Relaxed surfaces of TlBiPb2Se4 (P4/mmm)

Miller indices refer to the conventional cell with roughly a = 6.1 Å, c = 6.2 Å. A slab's termination, or an adsorbate's site, needn't be the most stable one. Unless it was free, the lattice is the bulk crystal's, which may come from another functional.

A (100) slab (3 Bi, 6 Pb, 12 Se and 3 Tl atoms), relaxed in r2SCAN+rVV10 with the first 8 atoms held:
24
Lattice="6.0929 0 0 0 6.1152 0 0 0 29.6923" pbc="T T F"
Tl 0 0 13.323
Se 3.046 0 13.323
Se 0 3.058 13.323
Pb 3.046 3.058 13.323
Se 0 0 16.369
Bi 3.046 0 16.369
Pb 0 3.058 16.369
Se 3.046 3.058 16.369
Tl 0 0 6.601
Se 0 3.058 7.287
Pb 3.046 3.058 7.274
Se 3.046 0 7.422
Bi 3.046 0 10.095
Pb 0 3.058 10.108
Se 0 0 10.178
Se 3.046 3.058 10.183
Tl 0 0 19.489
Pb 3.046 3.058 19.547
Se 3.046 0 19.611
Se 0 3.058 19.572
Bi 3.046 0 22.327
Pb 0 3.058 22.408
Se 3.046 3.058 22.509
Se 0 0 22.646

A (110) slab (3 Bi, 6 Pb, 12 Se and 3 Tl atoms), relaxed in r2SCAN+rVV10 with the first 12 atoms held:
24
Lattice="6.1152 0 0 0 8.6167 0 0 0 27.385" pbc="T T F"
Se 0 2.154 11.538
Pb 3.058 2.154 11.538
Se 0 6.463 11.538
Pb 3.058 6.463 11.538
Tl 0 0 13.693
Se 3.058 0 13.693
Bi 0 4.308 13.693
Se 3.058 4.308 13.693
Se 0 2.154 15.847
Pb 3.058 2.154 15.847
Se 0 6.463 15.847
Pb 3.058 6.463 15.847
Se 0 1.985 7.386
Pb 3.058 2.248 7.497
Tl 0 4.9 8.794
Se 3.058 0.016 9.322
Se 3.058 4.205 9.423
Bi 0 0.351 9.47
Bi 0 0.351 17.915
Se 3.058 4.205 17.962
Se 3.058 0.016 18.063
Tl 0 4.9 18.591
Pb 3.058 2.248 19.888
Se 0 1.985 19.999

A (210) slab (4 Bi, 8 Pb, 16 Se and 4 Tl atoms), relaxed in r2SCAN+rVV10 with the first 12 atoms held:
32
Lattice="6.1152 0 0 0 13.6242 0 0 0 25.3593" pbc="T T F"
Tl 0 2.725 11.317
Se 3.058 2.725 11.317
Se 0 9.537 11.317
Pb 3.058 9.537 11.317
Se 0 0 12.68
Pb 3.058 0 12.68
Bi 0 6.812 12.68
Se 3.058 6.812 12.68
Se 0 4.087 14.042
Pb 3.058 4.087 14.042
Tl 0 10.899 14.042
Se 3.058 10.899 14.042
Se 0 10.968 7.193
Pb 3.058 10.645 7.31
Tl 0 7.927 8.05
Se 0 1.154 8.49
Se 3.058 8.263 8.68
Pb 3.058 1.471 8.774
Bi 0 12.285 9.493
Se 3.058 12.336 9.683
Pb 3.058 5.528 10.125
Se 0 5.661 10.289
Bi 0 1.388 14.964
Se 3.058 1.336 15.259
Pb 3.058 8 15.736
Se 0 8.127 15.808
Se 3.058 5.34 16.573
Pb 3.058 12.06 16.635
Se 0 12.252 17.035
Tl 0 5.165 17.172
Bi 0 9.737 17.945
Se 3.058 9.566 18.193

A (001) slab (3 Bi, 6 Pb, 12 Se and 3 Tl atoms), relaxed in r2SCAN+rVV10 with the first 8 atoms held:
24
Lattice="6.0929 0 0 0 6.0929 0 0 0 29.748" pbc="T T F"
Tl 0 0 13.345
Se 3.046 0 13.345
Se 0 3.046 13.345
Bi 3.046 3.046 13.345
Se 0 0 16.403
Pb 3.046 0 16.403
Pb 0 3.046 16.403
Se 3.046 3.046 16.403
Tl 0 0 7.152
Se 3.046 0 7.248
Se 0 3.046 7.248
Bi 3.046 3.046 7.397
Se 0 0 10.243
Pb 3.046 0 10.19
Pb 0 3.046 10.19
Se 3.046 3.046 10.258
Tl 0 0 19.499
Bi 3.046 3.046 19.55
Se 3.046 0 19.56
Se 0 3.046 19.56
Se 3.046 3.046 22.348
Pb 3.046 0 22.457
Pb 0 3.046 22.457
Se 0 0 22.609
